Relaxed crystal structures

Zr3Te4 (P2/m), relaxed in r2SCAN+D4:
{"group": "P2/m", "cell": {"a": 7.103, "b": 3.958, "c": 6.892, "beta": 88.87}, "sites": [["Zr", "1a", 0, 0, 0], ["Zr", "1e", 0.5, 0.5, 0], ["Zr", "1c", 0, 0, 0.5], ["Te", "2m", 0.3332, 0, 0.2577], ["Te", "2n", 0.8144, 0.5, 0.261]]}

ZrTe3 (P21/m), relaxed in LDA:
{"group": "P2_1/m", "cell": {"a": 5.822, "b": 3.823, "c": 9.933, "beta": 97.87}, "sites": [["Zr", "2e", 0.2898, 0.25, 0.6701], ["Te", "2e", 0.764, 0.25, 0.5573], ["Te", "2e", 0.4247, 0.25, 0.1645], ["Te", "2e", 0.9116, 0.25, 0.1581]]}

Zr2Se3 (R-3m), relaxed in r2SCAN+D4:
{"group": "R-3m", "cell": {"a": 3.837, "c": 27.984}, "sites": [["Se", "3a", 0, 0, 0], ["Zr", "6c", 0, 0, 0.3898], ["Se", "6c", 0, 0, 0.2222]]}

Zr2Se3 (Immm), relaxed in r2SCAN+D4:
{"group": "Immm", "cell": {"a": 3.764, "b": 11.368, "c": 5.353}, "sites": [["Zr", "4g", 0, 0.3317, 0], ["Se", "2c", 0.5, 0.5, 0], ["Se", "4h", 0, 0.3437, 0.5]]}

Zr2Se (P63/mmc), relaxed in r2SCAN+D4:
{"group": "P6_3/mmc", "cell": {"a": 3.501, "c": 12.328}, "sites": [["Zr", "4f", "1/3", "2/3", 0.0964], ["Se", "2b", 0, 0, 0.25]]}

Zr2Te3 (P3m1), relaxed in r2SCAN+D4:
{"group": "P3m1", "cell": {"a": 3.888, "c": 10.647}, "sites": [["Te", "1b", "1/3", "2/3", 0], ["Zr", "1a", 0, 0, 0.1679], ["Te", "1b", "1/3", "2/3", 0.353], ["Zr", "1a", 0, 0, 0.5363], ["Te", "1c", "2/3", "1/3", 0.7027]]}

Zr2Se3 (R3m), relaxed in r2SCAN+D4:
{"group": "R3m", "cell": {"a": 3.649, "c": 30.572}, "sites": [["Se", "3a", 0, 0, 0], ["Se", "3a", 0, 0, 0.1143], ["Se", "3a", 0, 0, 0.8857], ["Zr", "3a", 0, 0, 0.3945], ["Zr", "3a", 0, 0, 0.2722]]}
